Relaxed structures from a DFT study of interstitial S at the 1/2⟨111⟩ edge dislocation in W (Im-3m)

They can include metastable forms and reference structures, such as a clean host or a free molecule. Learned potentials proposed many of the starting structures, and made any amorphous part.

The defect in the dipole's cell (SW609), relaxed in PBEsol with the first 432 atoms held:
610
Lattice="39.8148 0 0 0.4843 31.2347 -2.5757 0 0 7.7272" pbc="T T T"
W 19.298 15.622 -1.289
W 0.711 15.689 -1.291
W 3.355 15.82 -1.294
W 16.659 15.759 -1.286
W 6.01 15.929 -1.294
W 14.012 15.882 -1.284
W 8.679 15.984 -1.291
W 11.351 15.967 -1.287
W 0.592 20.234 -1.29
W 3.272 20.339 -1.292
W 16.762 20.297 -1.286
W 5.967 20.417 -1.292
W 11.377 20.444 -1.288
W 14.076 20.389 -1.286
W 8.672 20.455 -1.29
W 0.388 24.712 -1.285
W 3.152 24.807 -1.289
W 16.925 24.777 -1.291
W 5.909 24.88 -1.291
W 8.663 24.918 -1.29
W 11.415 24.911 -1.289
W 14.168 24.861 -1.289
W 40.011 29.091 -1.287
W 3.028 29.21 -1.289
W 17.08 29.177 -1.29
W 5.849 29.31 -1.29
W 14.257 29.289 -1.29
W 8.653 29.368 -1.291
W 11.45 29.361 -1.29
W 5.374 9.097 -0.057
W 7.901 9.272 -0.063
W 0.574 0.068 -0.001
W 17.627 0.074 -0.002
W 3.426 0.197 -0.001
W 14.772 0.211 -0.003
W 6.273 0.311 -0.003
W 11.928 0.324 0
W 9.102 0.365 -0.002
W 26.237 4.12 -0.001
W 29.012 4.095 0
W 31.789 4.123 0.001
W 23.455 4.192 0
W 34.573 4.195 0
W 20.657 4.295 0.002
W 37.372 4.295 -0.003
W 0.37 4.408 -0.006
W 17.84 4.415 0.005
W 3.21 4.536 -0.01
W 14.991 4.553 0.006
W 6.105 4.687 -0.01
W 12.079 4.715 -0.001
W 9.093 4.819 0
W 23.569 8.638 -0.002
W 26.292 8.576 -0.002
W 29.019 8.553 -0.001
W 31.748 8.574 0.001
W 34.474 8.634 0.002
W 20.855 8.729 0.001
W 37.193 8.722 -0.002
W 18.154 8.838 0.008
W 39.901 8.827 -0.008
W 2.76 8.949 -0.023
W 15.489 8.968 0.026
W 10.375 9.293 0.041
W 29.024 13.022 -0.001
W 31.713 13.048 0.002
W 23.664 13.137 -0.005
W 26.338 13.055 -0.004
W 34.39 13.124 0.003
W 37.052 13.234 0.002
W 21.007 13.252 -0.003
W 18.364 13.384 -0.001
W 39.701 13.363 0
W 2.523 13.502 -0.004
W 15.731 13.528 0.002
W 5.157 13.643 -0.005
W 7.801 13.742 -0.004
W 13.098 13.666 0.002
W 10.452 13.753 0
W 18.472 17.949 0.001
W 39.592 17.923 -0.003
W 2.43 18.047 -0.005
W 5.097 18.148 -0.005
W 15.82 18.071 0.002
W 7.779 18.21 -0.003
W 10.468 18.217 0
W 13.151 18.166 0.002
W 2.308 22.552 -0.002
W 5.031 22.632 -0.004
W 15.933 22.578 -0.001
W 7.758 22.681 -0.003
W 10.486 22.687 -0.001
W 13.212 22.651 0
W 2.158 26.983 0
W 16.072 27.02 -0.002
W 4.952 27.076 -0.002
W 7.733 27.134 -0.003
W 10.508 27.145 -0.002
W 13.285 27.104 -0.001
W 38.972 31.217 -0.001
W 12.895 9.13 0.063
W 7.845 6.914 1.249
W 22.458 2.027 1.288
W 36.509 2.071 1.286
W 19.623 2.152 1.289
W 39.346 2.193 1.285
W 2.385 2.325 1.284
W 16.77 2.29 1.288
W 13.895 2.44 1.286
W 5.261 2.468 1.286
W 8.141 2.579 1.282
W 11.014 2.568 1.288
W 28.098 6.325 1.287
W 30.85 6.332 1.288
W 22.591 6.436 1.289
W 25.346 6.362 1.287
W 33.605 6.383 1.288
W 19.829 6.534 1.292
W 36.365 6.465 1.286
W 17.058 6.646 1.3
W 39.13 6.564 1.281
W 2.091 6.674 1.271
W 4.908 6.789 1.259
W 14.248 6.765 1.31
W 11.331 6.902 1.325
W 25.418 10.831 1.284
W 28.12 10.79 1.286
W 30.826 10.796 1.288
W 33.528 10.847 1.29
W 22.728 10.913 1.284
W 36.219 10.936 1.29
W 20.054 11.022 1.287
W 38.894 11.047 1.287
W 17.401 11.149 1.293
W 1.731 11.175 1.279
W 4.355 11.326 1.27
W 14.775 11.3 1.302
W 6.958 11.479 1.267
W 9.565 11.543 1.288
W 12.173 11.461 1.306
W 36.124 15.464 1.291
W 20.178 15.576 1.285
W 38.766 15.598 1.287
W 1.592 15.734 1.284
W 17.539 15.714 1.289
W 14.896 15.844 1.292
W 4.239 15.86 1.281
W 12.24 15.945 1.29
W 6.899 15.955 1.283
W 9.57 15.986 1.287
W 1.483 20.271 1.284
W 17.653 20.261 1.288
W 4.169 20.369 1.283
W 6.868 20.435 1.285
W 12.278 20.431 1.289
W 14.973 20.361 1.29
W 9.574 20.457 1.287
W 1.309 24.746 1.289
W 17.845 24.745 1.283
W 4.072 24.835 1.286
W 15.086 24.836 1.286
W 6.828 24.898 1.285
W 9.58 24.921 1.286
W 12.332 24.899 1.287
W 1.141 29.131 1.288
W 18.025 29.135 1.285
W 3.97 29.246 1.286
W 6.786 29.336 1.285
W 12.383 29.343 1.285
W 15.196 29.255 1.286
W 9.586 29.374 1.285
W 3.644 8.994 2.544
W 6.228 9.16 2.504
W 8.746 9.3 2.54
W 18.579 0.028 2.575
W 1.525 0.112 2.575
W 4.377 0.238 2.574
W 15.724 0.166 2.573
W 7.218 0.338 2.571
W 12.874 0.291 2.574
W 10.042 0.362 2.574
W 27.163 4.106 2.575
W 29.937 4.099 2.576
W 32.716 4.143 2.576
W 24.384 4.164 2.575
W 35.505 4.226 2.575
W 21.591 4.258 2.577
W 38.308 4.331 2.572
W 1.313 4.449 2.568
W 18.781 4.373 2.579
W 15.946 4.505 2.583
W 4.167 4.583 2.566
W 7.089 4.737 2.574
W 13.058 4.661 2.581
W 10.076 4.81 2.566
W 24.476 8.614 2.573
W 27.2 8.563 2.574
W 29.928 8.555 2.576
W 32.656 8.59 2.577
W 21.758 8.696 2.575
W 35.381 8.661 2.577
W 19.052 8.8 2.581
W 38.098 8.755 2.572
W 0.982 8.865 2.564
W 16.375 8.921 2.593
W 13.754 9.07 2.625
W 11.222 9.255 2.642
W 27.232 13.038 2.573
W 29.921 13.024 2.576
W 24.554 13.105 2.571
W 32.607 13.068 2.578
W 21.891 13.211 2.572
W 35.28 13.158 2.579
W 19.244 13.339 2.574
W 37.936 13.276 2.577
W 0.766 13.408 2.574
W 16.608 13.479 2.577
W 3.401 13.55 2.571
W 13.976 13.623 2.578
W 6.037 13.683 2.571
W 11.336 13.732 2.577
W 8.685 13.758 2.573
W 19.353 17.905 2.576
W 0.66 17.966 2.572
W 16.705 18.033 2.577
W 3.317 18.084 2.57
W 14.043 18.138 2.578
W 5.99 18.174 2.571
W 8.675 18.219 2.573
W 11.364 18.205 2.576
W 0.498 22.487 2.577
W 16.838 22.548 2.574
W 3.215 22.581 2.572
W 14.12 22.63 2.576
W 5.939 22.653 2.572
W 8.667 22.688 2.573
W 11.395 22.68 2.575
W 40.102 26.911 2.577
W 3.09 27.016 2.574
W 17.005 26.986 2.572
W 5.88 27.1 2.573
W 8.658 27.144 2.573
W 11.433 27.137 2.574
W 14.212 27.08 2.574
W 20.015 31.216 2.575
W 3.022 6.712 3.841
W 5.87 6.835 3.829
W 5.223 11.382 3.842
W 7.826 11.514 3.846
W 34.625 1.996 3.863
W 20.57 2.109 3.864
W 37.454 2.111 3.861
W 0.48 2.236 3.86
W 17.724 2.243 3.864
W 3.342 2.372 3.86
W 14.856 2.39 3.862
W 6.223 2.512 3.862
W 11.973 2.532 3.86
W 9.099 2.584 3.859
W 26.263 6.345 3.862
W 29.015 6.322 3.863
W 31.768 6.345 3.864
W 23.51 6.408 3.863
W 34.524 6.407 3.863
W 20.75 6.499 3.866
W 37.286 6.497 3.86
W 0.238 6.599 3.854
W 17.984 6.607 3.872
W 15.193 6.724 3.884
W 8.96 6.919 3.85
W 12.319 6.864 3.899
W 26.318 10.813 3.861
W 29.022 10.786 3.862
W 31.728 10.808 3.864
W 23.624 10.882 3.859
W 34.427 10.874 3.866
W 20.943 10.983 3.861
W 37.113 10.971 3.865
W 18.283 11.105 3.866
W 39.78 11.088 3.86
W 2.609 11.222 3.852
W 15.648 11.246 3.874
W 13.041 11.413 3.883
W 10.437 11.53 3.874
W 21.058 15.53 3.86
W 37.005 15.508 3.865
W 39.646 15.643 3.862
W 18.419 15.668 3.863
W 2.473 15.778 3.858
W 15.778 15.802 3.867
W 5.124 15.897 3.857
W 13.127 15.916 3.867
W 7.788 15.974 3.86
W 10.46 15.981 3.864
W 18.542 20.222 3.863
W 39.518 20.195 3.863
W 2.377 20.306 3.859
W 15.868 20.331 3.865
W 5.068 20.395 3.859
W 7.77 20.447 3.861
W 13.178 20.412 3.865
W 10.476 20.453 3.863
W 2.231 24.778 3.863
W 16.005 24.808 3.861
W 4.99 24.859 3.861
W 7.746 24.911 3.861
W 10.498 24.919 3.862
W 13.25 24.882 3.862
W 39.063 29.049 3.864
W 18.971 29.092 3.86
W 2.086 29.171 3.863
W 16.137 29.217 3.861
W 4.91 29.28 3.861
W 13.319 29.319 3.861
W 7.72 29.356 3.861
W 10.518 29.371 3.861
W 16.676 0.12 5.149
W 5.325 0.277 5.149
W 13.822 0.253 5.149
W 8.161 0.356 5.148
W 36.438 4.259 5.149
W 39.246 4.369 5.146
W 2.259 4.491 5.142
W 5.133 4.634 5.141
W 11.078 4.768 5.137
W 25.384 8.593 5.149
W 39.001 8.79 5.146
W 1.873 8.905 5.135
W 4.513 9.043 5.108
W 7.064 9.223 5.073
W 28.128 13.027 5.149
W 25.445 13.078 5.147
W 22.777 13.173 5.147
W 20.125 13.295 5.148
W 1.645 13.455 5.149
W 4.278 13.598 5.146
W 6.918 13.717 5.147
W 38.711 17.879 5.149
W 1.544 18.008 5.147
W 4.206 18.118 5.146
W 6.884 18.195 5.147
W 17.742 22.515 5.148
W 4.122 22.608 5.147
W 6.848 22.669 5.148
W 17.939 26.949 5.147
W 6.806 27.119 5.148
W 9.583 27.148 5.149
W 15.141 27.052 5.149
W 39.438 0.025 5.15
W 2.475 0.155 5.151
W 10.984 0.347 5.151
W 25.311 4.14 5.151
W 28.088 4.098 5.151
W 30.863 4.108 5.152
W 22.524 4.224 5.152
W 33.644 4.167 5.151
W 19.72 4.334 5.154
W 16.896 4.459 5.158
W 14.028 4.606 5.156
W 8.095 4.783 5.159
W 28.11 8.556 5.15
W 30.838 8.562 5.152
W 33.565 8.611 5.153
W 22.663 8.666 5.15
W 36.287 8.69 5.151
W 19.952 8.763 5.154
W 17.263 8.878 5.163
W 14.616 9.017 5.187
W 12.057 9.2 5.225
W 9.556 9.3 5.156
W 30.817 13.033 5.152
W 33.499 13.094 5.154
W 36.167 13.195 5.154
W 38.819 13.319 5.152
W 17.486 13.431 5.151
W 14.854 13.577 5.154
W 12.218 13.703 5.154
W 9.568 13.762 5.15
W 17.589 17.992 5.153
W 14.932 18.106 5.154
W 9.572 18.221 5.15
W 12.259 18.189 5.153
W 1.403 22.52 5.151
W 15.027 22.606 5.151
W 9.577 22.69 5.15
W 12.304 22.668 5.151
W 1.223 26.947 5.152
W 4.022 27.047 5.15
W 12.358 27.123 5.15
W 20.968 31.17 5.151
W 38.021 31.173 5.15
W 35.567 2.032 6.438
W 21.515 2.067 6.44
W 18.675 2.197 6.44
W 38.399 2.151 6.436
W 1.431 2.28 6.436
W 15.814 2.339 6.439
W 4.301 2.42 6.437
W 12.933 2.49 6.436
W 7.182 2.55 6.436
W 10.057 2.582 6.439
W 27.181 6.332 6.438
W 29.933 6.325 6.439
W 24.428 6.383 6.439
W 32.686 6.362 6.44
W 35.444 6.435 6.438
W 21.671 6.467 6.441
W 38.208 6.53 6.435
W 1.163 6.636 6.426
W 18.907 6.569 6.446
W 3.961 6.749 6.413
W 6.849 6.882 6.393
W 27.219 10.799 6.437
W 29.924 10.788 6.439
W 32.629 10.825 6.441
W 21.835 10.947 6.436
W 24.52 10.855 6.435
W 35.324 10.903 6.442
W 38.005 11.008 6.439
W 0.849 11.131 6.433
W 19.167 11.063 6.44
W 16.523 11.196 6.447
W 3.483 11.273 6.424
W 6.089 11.435 6.417
W 8.694 11.537 6.429
W 21.938 15.485 6.435
W 37.886 15.553 6.44
W 16.128 6.685 6.456
W 13.293 6.811 6.466
W 10.273 6.922 6.451
W 13.906 11.357 6.457
W 11.304 11.501 6.455
W 27.278 19.718 -1.293
W 29.899 19.694 -1.281
W 32.508 19.812 -1.287
W 24.672 19.876 -1.293
W 22.061 20.042 -1.287
W 35.121 19.966 -1.289
W 37.753 20.106 -1.29
W 19.423 20.177 -1.287
W 25.181 24.424 -1.295
W 34.684 24.493 -1.281
W 22.424 24.558 -1.29
W 37.458 24.606 -1.285
W 19.675 24.675 -1.291
W 28.54 28.646 -1.284
W 31.425 28.693 -1.299
W 25.648 28.764 -1.271
W 34.311 28.836 -1.299
W 22.767 28.914 -1.28
W 37.174 28.97 -1.29
W 19.914 29.052 -1.289
W 31.91 24.35 -1.244
W 27.882 24.247 -1.047
W 26.373 17.528 0.002
W 29.029 17.479 -0.002
W 31.681 17.524 0
W 34.319 17.645 -0.004
W 23.737 17.661 0
W 21.108 17.808 0.001
W 36.953 17.784 -0.002
W 29.032 21.933 0.008
W 26.509 22.014 -0.031
W 31.538 22.032 0.02
W 23.951 22.217 -0.012
W 34.104 22.191 0.006
W 36.74 22.333 0.001
W 21.313 22.361 -0.002
W 39.419 22.447 0
W 18.636 22.478 -0.002
W 30.548 26.457 -0.037
W 33.51 26.638 -0.002
W 24.523 26.651 0.012
W 21.676 26.793 0.001
W 36.359 26.76 -0.001
W 18.869 26.913 -0.003
W 39.174 26.876 0.001
W 27.612 30.893 0.002
W 30.435 30.881 0
W 24.77 30.997 0.006
W 33.273 30.972 -0.005
W 21.916 31.129 0.003
W 36.124 31.093 -0.005
W 27.467 26.517 0.074
W 29.737 24.324 1.223
W 25.278 1.925 1.289
W 28.079 1.869 1.289
W 30.873 1.886 1.288
W 33.684 1.966 1.287
W 25.467 15.323 1.284
W 28.136 15.259 1.287
W 30.808 15.268 1.288
W 33.474 15.345 1.291
W 22.817 15.438 1.285
W 28.15 19.695 1.281
W 30.771 19.734 1.293
W 25.542 19.819 1.283
W 33.379 19.858 1.288
W 22.936 19.99 1.288
W 35.998 20.013 1.285
W 20.306 20.135 1.289
W 38.636 20.149 1.285
W 26.162 24.364 1.298
W 32.828 24.402 1.272
W 23.353 24.517 1.283
W 35.621 24.53 1.286
W 20.591 24.637 1.287
W 38.375 24.643 1.289
W 29.498 28.648 1.294
W 26.607 28.726 1.311
W 32.388 28.746 1.27
W 23.725 28.866 1.298
W 35.272 28.887 1.282
W 20.862 29.008 1.289
W 38.122 29.012 1.286
W 27.358 21.968 2.522
W 31.561 26.536 2.53
W 27.258 17.503 2.574
W 29.915 17.483 2.575
W 24.616 17.616 2.578
W 32.562 17.559 2.572
W 35.197 17.689 2.574
W 21.986 17.761 2.576
W 37.832 17.83 2.573
W 29.861 21.929 2.571
W 32.401 22.062 2.583
W 24.818 22.162 2.558
W 34.984 22.238 2.578
W 22.202 22.318 2.57
W 19.533 22.441 2.574
W 37.632 22.371 2.575
W 28.525 26.427 2.568
W 25.494 26.598 2.588
W 34.474 26.679 2.566
W 22.622 26.751 2.576
W 37.302 26.801 2.575
W 19.804 26.874 2.574
W 28.554 30.873 2.58
W 31.378 30.902 2.576
W 25.72 30.955 2.584
W 34.222 31.01 2.57
W 22.869 31.083 2.581
W 37.075 31.136 2.572
W 27.048 24.311 3.835
W 31.211 24.267 3.757
W 26.214 1.9 3.866
W 29.01 1.866 3.866
W 31.807 1.907 3.863
W 23.399 1.992 3.865
W 26.355 15.294 3.861
W 29.027 15.255 3.862
W 31.699 15.288 3.865
W 23.699 15.396 3.859
W 34.358 15.381 3.866
W 29.028 19.685 3.853
W 26.414 19.774 3.858
W 31.643 19.766 3.874
W 23.808 19.94 3.863
W 34.25 19.913 3.864
W 21.186 20.088 3.864
W 36.873 20.061 3.862
W 33.839 24.443 3.858
W 24.266 24.473 3.856
W 21.507 24.599 3.86
W 36.552 24.568 3.869
W 18.757 24.71 3.861
W 39.293 24.678 3.865
W 27.577 28.658 3.875
W 30.46 28.65 3.867
W 24.686 28.814 3.877
W 33.349 28.784 3.853
W 36.222 28.928 3.859
W 21.815 28.963 3.866
S 29.186 23.999 4.755
W 28.141 17.483 5.149
W 30.797 17.5 5.149
W 33.44 17.601 5.15
W 36.075 17.737 5.15
W 25.661 22.105 5.128
W 23.074 22.269 5.143
W 20.425 22.401 5.149
W 32.543 26.566 5.14
W 20.741 26.835 5.15
W 32.323 30.932 5.148
W 35.172 31.051 5.145
W 25.494 17.57 5.15
W 22.861 17.711 5.151
W 20.229 17.856 5.153
W 28.179 21.881 5.151
W 30.71 21.952 5.165
W 33.252 22.144 5.163
W 35.861 22.287 5.155
W 38.524 22.41 5.153
W 29.508 26.395 5.159
W 26.452 26.541 5.18
W 23.566 26.705 5.154
W 35.419 26.721 5.154
W 38.24 26.84 5.153
W 26.669 30.916 5.155
W 29.494 30.867 5.152
W 23.82 31.038 5.158
W 27.147 1.88 6.442
W 29.941 1.873 6.44
W 32.745 1.933 6.439
W 24.34 1.957 6.442
W 27.245 15.273 6.438
W 29.917 15.257 6.44
W 32.586 15.313 6.441
W 24.582 15.357 6.435
W 35.241 15.421 6.442
